Relaxed surfaces of RbLiMg2Al2V4Si16O48 (P-1)

Miller indices refer to the conventional cell with roughly a = 10.4 Å, b = 10.4 Å, c = 10.7 Å, alpha = 80.7°, beta = 81.3°, gamma = 120.0°. A slab's termination, or an adsorbate's site, needn't be the most stable one. Unless it was free, the lattice is the bulk crystal's, which may come from another functional.

A (001) slab (8 Al, 4 Li, 8 Mg, 192 O, 4 Rb, 64 Si and 16 V atoms), relaxed in r2SCAN:
296
Lattice="10.4408 0 0 0.0815 18.117 0 0 0 36.2614" pbc="T T F"
Rb 10.511 18.08 8.24
O 3.964 2.131 9.647
O 9.186 2.15 9.745
O 0.049 4.445 9.739
O 5.106 4.481 9.741
O 6.534 6.672 9.682
O 2.542 9.062 9.734
O 4.015 11.221 9.743
O 9.256 11.193 9.65
O 5.302 13.513 9.737
O 1.339 15.78 9.687
O 2.615 18.017 9.741
O 7.876 18.113 9.728
O 9.14 6.697 9.807
O 7.836 8.962 9.756
O 10.374 13.556 9.753
O 3.979 15.782 9.816
O 1.326 2.153 9.857
O 6.577 2.316 9.858
O 1.327 6.737 9.877
O 3.934 6.836 9.914
O 6.645 11.283 9.898
O 1.431 11.425 9.877
O 6.596 15.806 9.877
O 9.229 15.935 9.905
Si 2.696 1.414 10.344
Si 5.179 2.979 10.302
Si 10.448 5.95 10.346
Si 5.228 5.983 10.307
Si 7.808 7.451 10.316
Si 7.972 10.471 10.327
Si 5.287 12.01 10.33
Si 10.458 12.036 10.31
Si 10.499 15.032 10.346
Si 2.649 16.505 10.348
Si 7.843 1.491 10.393
Si 0.017 2.965 10.352
Si 2.594 7.596 10.388
Si 2.688 10.547 10.367
Si 5.278 14.995 10.357
Si 7.857 16.643 10.416
O 2.873 1.359 11.93
O 5.054 2.99 11.938
O 7.642 7.419 11.929
O 8.166 10.421 11.926
O 10.317 12.071 11.948
O 2.471 16.491 11.947
O 5.43 0.286 11.992
O 10.441 0.279 12.026
O 7.939 1.378 12.004
O 10.304 2.993 11.975
O 2.935 4.732 11.957
O 0.03 5.833 11.972
O 5.371 5.904 11.965
O 2.579 7.718 12.02
O 0.258 9.34 11.966
O 5.274 9.333 12.024
O 2.779 10.436 11.994
O 5.111 12.069 11.969
O 8.208 13.822 11.957
O 5.301 14.903 11.979
O 0.204 14.989 11.984
O 7.843 16.78 12.034
O 8.049 4.724 12.058
O 2.866 13.809 12.056
V 9.971 10.464 12.949
Mg 1.909 0.037 13.036
V 4.717 1.423 12.981
V 9.916 1.499 13.036
Al 6.969 6.083 13.02
Li 4.432 7.642 13.017
Mg 7.171 9.096 13.007
Al 1.899 9.178 13.044
V 4.734 10.558 13.006
Al 1.804 15.135 13.05
Al 7.072 0.118 13.071
V 4.139 4.707 13.062
V 9.337 4.789 13.128
Mg 1.701 6.168 13.062
V 4.158 13.833 13.129
V 9.395 13.752 13.08
Mg 6.964 15.216 13.085
Li 9.698 16.675 13.083
O 6.012 1.464 14.044
O 0.818 10.518 14.027
O 8.677 0.282 14.125
O 3.58 0.365 14.124
O 0.676 1.445 14.14
O 3.765 3.189 14.116
O 9.003 3.189 14.149
O 6.104 4.82 14.086
O 3.599 5.919 14.063
O 8.615 5.915 14.111
O 6.285 7.537 14.057
O 1.223 7.832 14.148
O 3.494 9.339 14.111
O 8.836 9.415 14.112
O 5.924 10.517 14.13
O 8.998 12.266 14.126
O 0.92 13.88 14.1
O 3.44 14.969 14.117
O 8.871 14.987 14.072
O 1.115 16.597 14.076
O 0.725 4.836 14.159
O 3.81 12.268 14.154
O 5.983 13.896 14.174
O 6.489 16.89 14.163
Si 3.593 3.24 15.745
Si 6.199 4.713 15.704
Si 6.275 7.671 15.681
Si 8.859 9.311 15.736
Si 1.012 13.765 15.719
Si 1.101 16.725 15.702
Si 8.821 0.223 15.776
Si 3.601 0.258 15.752
Si 8.866 3.223 15.787
Si 0.91 4.788 15.751
Si 1.053 7.812 15.752
Si 3.639 9.281 15.756
Si 3.679 12.28 15.793
Si 8.842 12.296 15.757
Si 6.163 13.841 15.767
Si 6.316 16.866 15.77
O 7.459 3.861 16.216
O 2.266 4.021 16.214
O 4.913 8.391 16.182
O 7.538 8.515 16.203
O 2.27 12.913 16.229
O 7.516 13.076 16.236
O 10.18 17.453 16.193
O 2.363 17.574 16.217
O 8.943 1.711 16.346
O 4.858 4.054 16.343
O 1.075 6.298 16.338
O 10.162 8.543 16.275
O 3.762 10.767 16.337
O 8.827 10.805 16.349
O 4.987 17.607 16.285
O 3.569 1.754 16.355
O 10.077 4.068 16.439
O 6.279 6.202 16.357
O 2.352 8.551 16.403
O 4.885 13.129 16.45
O 10.108 13.114 16.353
O 1.099 15.257 16.372
O 6.332 15.354 16.353
O 7.616 17.608 16.416
Rb 3.617 6.22 18.113
Rb 8.869 15.251 18.148
O 4.87 3.863 19.846
O 7.601 8.342 19.812
O 2.409 17.403 19.823
O 3.461 1.643 19.915
O 8.836 1.6 19.906
O 6.154 6.117 19.909
O 0.947 6.214 19.89
O 2.378 8.357 19.909
O 3.659 10.666 19.912
O 8.724 10.704 19.924
O 10.134 12.92 19.859
O 0.97 15.173 19.923
O 6.207 15.269 19.905
O 7.628 17.417 19.918
O 7.499 3.864 19.976
O 10.123 3.897 20.044
O 4.97 8.395 20.026
O 10.216 8.558 20.032
O 2.324 12.928 19.987
O 10.22 17.45 20.047
O 5.027 17.61 20.045
O 2.306 4.018 20.068
O 4.948 12.956 20.058
O 7.573 13.08 20.079
Si 3.538 0.131 20.474
Si 8.811 0.114 20.517
Si 3.584 3.131 20.485
Si 8.804 3.096 20.509
Si 6.17 4.605 20.492
Si 6.323 7.63 20.495
Si 1.033 7.706 20.542
Si 3.644 9.175 20.504
Si 8.807 9.191 20.469
Si 3.627 12.16 20.526
Si 8.847 12.19 20.505
Si 0.992 13.659 20.509
Si 1.135 16.683 20.51
Si 0.944 4.746 20.559
Si 6.211 13.8 20.58
Si 6.287 16.758 20.558
O 3.401 0.165 22.112
O 8.64 0.165 22.146
O 1.288 1.909 22.121
O 8.825 2.989 22.137
O 3.728 3.072 22.137
O 5.997 4.581 22.098
O 9.046 6.502 22.145
O 6.503 7.575 22.088
O 3.488 9.205 22.135
O 8.676 9.203 22.107
O 6.562 10.954 22.131
O 3.65 12.056 22.15
O 0.822 13.638 22.114
O 1.32 16.634 22.102
O 6.393 1.89 22.217
O 0.93 4.874 22.186
O 3.615 6.484 22.189
O 1.125 7.591 22.161
O 1.227 10.953 22.234
O 8.992 12.132 22.151
O 6.201 13.934 22.204
O 3.871 15.556 22.15
O 8.886 15.552 22.199
O 6.382 16.651 22.176
V 8.328 7.638 23.132
V 3.149 16.682 23.134
V 2.489 1.855 23.225
Al 5.333 3.236 23.191
Mg 0.055 3.317 23.226
Li 2.788 4.796 23.178
Al 0.241 6.336 23.212
Mg 5.522 6.255 23.177
V 3.091 7.719 23.181
Al 0.146 12.293 23.217
Li 8.054 13.829 23.245
Mg 0.344 15.303 23.199
Al 5.517 15.388 23.241
V 8.347 16.764 23.2
V 7.687 1.931 23.28
V 7.752 10.913 23.256
V 2.515 11.007 23.313
Mg 5.315 12.375 23.254
O 1.963 3.075 24.235
O 4.643 4.691 24.228
O 9.62 7.662 24.205
O 7.212 12.138 24.238
O 9.907 13.753 24.242
O 4.437 16.747 24.204
O 2.1 0.361 24.286
O 7.35 0.364 24.324
O 4.465 1.976 24.257
O 9.531 1.995 24.332
O 6.974 3.068 24.27
O 10.015 4.979 24.315
O 1.841 6.482 24.277
O 7.185 6.568 24.282
O 4.277 7.649 24.305
O 2.169 9.4 24.314
O 7.375 9.402 24.292
O 9.707 11.035 24.267
O 4.32 11.05 24.335
O 1.787 12.131 24.295
O 4.844 14.052 24.332
O 2.016 15.638 24.289
O 7.115 15.567 24.297
O 9.551 16.739 24.304
Si 4.629 4.828 25.845
Si 1.946 0.389 25.91
Si 4.561 1.863 25.868
Si 9.709 1.94 25.918
Si 9.837 4.966 25.913
Si 1.987 6.439 25.916
Si 7.208 6.476 25.904
Si 7.198 9.461 25.931
Si 9.798 10.924 25.894
Si 4.514 11 25.935
Si 9.892 13.875 25.874
Si 4.678 14.02 25.945
Si 2.038 15.521 25.915
Si 7.226 0.375 25.959
Si 2.028 9.435 25.951
Si 7.258 15.488 25.955
O 8.552 14.635 26.348
O 5.827 1.038 26.404
O 0.637 1.201 26.404
O 3.257 5.536 26.356
O 5.89 5.665 26.384
O 8.507 5.689 26.446
O 0.615 10.046 26.384
O 5.841 10.188 26.363
O 0.718 14.734 26.384
O 3.218 1.204 26.516
O 4.61 3.358 26.533
O 9.871 3.454 26.521
O 2.112 7.915 26.508
O 7.184 7.958 26.524
O 8.471 10.249 26.518
O 9.944 12.409 26.528
O 4.65 12.509 26.506
O 3.346 14.774 26.455
O 1.997 17.026 26.522
O 7.38 16.99 26.52
O 8.44 1.223 26.615
O 0.706 5.691 26.575
O 3.23 10.278 26.611
O 5.952 14.799 26.579
Rb 1.975 3.391 28.022

A (001) slab (4 Al, 2 Li, 4 Mg, 96 O, 2 Rb, 32 Si and 8 V atoms), relaxed in r2SCAN with the first 74 atoms held:
148
Lattice="10.4348 0 0 5.1827 9.0637 0 0 0 34.5681" pbc="T T F"
Al 3.433 0.012 13.028
V 8.87 0.291 13.017
Mg 11.348 1.678 13.015
V 11.543 4.798 12.959
Li 6.011 7.64 13.04
V 5.732 1.419 13.122
Mg 5.927 4.539 13.066
V 8.405 5.926 13.064
Al 13.842 6.205 13.052
O 12.143 5.942 14.03
O 1.828 0.141 14.061
O 6.939 0.338 14.145
O 9.505 1.305 14.131
O 4.393 1.355 14.108
O 11.895 3.287 14.111
O 9.517 4.846 14.115
O 4.242 4.955 14.149
O 7.079 6.072 14.06
O 9.276 7.693 14.087
O 14.495 7.673 14.113
O 6.592 3.034 14.161
Si 1.708 0.195 15.686
Si 11.998 3.254 15.737
Si 9.401 4.725 15.745
Si 9.419 7.719 15.705
Si 6.851 0.233 15.783
Si 6.728 3.166 15.753
Si 4.176 4.795 15.755
Si 14.616 7.77 15.761
O 1.599 1.712 16.204
O 8.067 3.96 16.22
O 5.587 8.435 16.183
O 10.784 8.39 16.217
O 2.878 4.003 16.273
O 10.685 3.969 16.345
O 5.5 4.063 16.34
O 9.321 6.228 16.342
O 13.387 8.616 16.336
O 6.715 1.702 16.437
O 4.176 6.29 16.404
O 8.167 8.531 16.358
Rb 6.84 6.217 18.131
O 1.783 1.667 19.824
O 10.729 3.817 19.926
O 5.514 3.902 19.904
O 9.505 6.143 19.857
O 4.359 6.205 19.92
O 8.181 8.371 19.921
O 13.431 8.464 19.916
O 2.897 4.044 20.045
O 10.803 8.431 19.988
O 5.614 8.474 20.041
O 6.899 1.658 20.058
O 8.094 3.998 20.078
Si 6.935 0.115 20.524
Si 1.77 0.203 20.508
Si 12.081 3.137 20.478
Si 9.499 4.664 20.5
Si 9.504 7.639 20.506
Si 14.714 7.708 20.516
Si 6.79 3.175 20.576
Si 4.261 4.714 20.557
O 1.906 0.336 22.101
O 9.428 2.065 22.131
O 11.994 3.032 22.117
O 9.621 4.76 22.148
O 9.439 7.478 22.112
O 14.598 7.587 22.147
O 7.038 0.082 22.15
O 4.105 2.015 22.154
O 6.67 3.229 22.201
O 4.405 4.74 22.175
O 6.602 6.361 22.201
O 11.972 6.492 22.232
Rb 5.199 9.04 8.305
O 10.516 4.506 9.62
O 1.346 2.169 9.71
O 6.594 2.266 9.708
O 9.084 6.694 9.719
O 14.31 6.781 9.698
O 7.822 8.998 9.657
O 13.099 9.047 9.717
O 3.967 2.211 9.778
O 9.216 2.217 9.826
O 5.223 4.511 9.835
O 11.689 6.85 9.824
O 6.444 6.841 9.869
Si 2.668 1.434 10.324
Si 7.858 1.491 10.336
Si 5.276 2.971 10.338
Si 10.534 3.046 10.322
Si 10.418 5.978 10.292
Si 7.846 7.516 10.323
Si 5.136 6.02 10.389
Si 13.028 7.551 10.372
O 2.595 1.273 11.918
O 10.672 3.172 11.902
O 7.761 4.932 11.925
O 10.335 5.883 11.917
O 10.193 0.151 11.992
O 5.117 0.285 12.033
O 7.748 1.377 11.95
O 5.374 2.946 11.95
O 12.88 4.865 11.96
O 5.012 6.076 12.002
O 7.954 7.621 11.955
O 13.174 7.577 11.977
V 2.771 1.957 23.156
Al 5.07 3.361 23.248
Al 10.279 6.22 23.222
V 5.283 6.508 23.214
Mg 7.758 7.897 23.212
Mg 7.583 1.686 23.262
V 10.064 3.07 23.264
Li 7.672 4.797 23.278
V 12.578 7.629 23.321
O 3.367 3.11 24.207
O 8.728 3.219 24.238
O 8.677 6.362 24.24
O 8.234 0.159 24.337
O 3.117 0.455 24.292
O 11.177 1.998 24.298
O 5.899 2.115 24.332
O 5.718 4.838 24.296
O 10.926 4.825 24.266
O 13.789 6.547 24.322
O 5.915 7.54 24.305
O 11.235 7.557 24.296
Si 8.373 0.302 25.94
Si 3.22 0.416 25.926
Si 11.043 1.871 25.942
Si 5.841 1.956 25.947
Si 11.071 4.854 25.896
Si 8.564 6.412 25.876
Si 5.856 4.924 25.96
Si 13.695 6.432 25.968
O 7.248 5.613 26.34
O 9.738 1.048 26.361
O 12.463 5.497 26.377
O 8.444 7.937 26.377
O 1.906 1.124 26.528
O 4.53 1.169 26.451
O 7.138 1.181 26.503
O 10.976 3.37 26.518
O 9.866 5.733 26.524
O 4.625 5.783 26.518
O 5.805 3.447 26.577
O 13.527 7.897 26.614
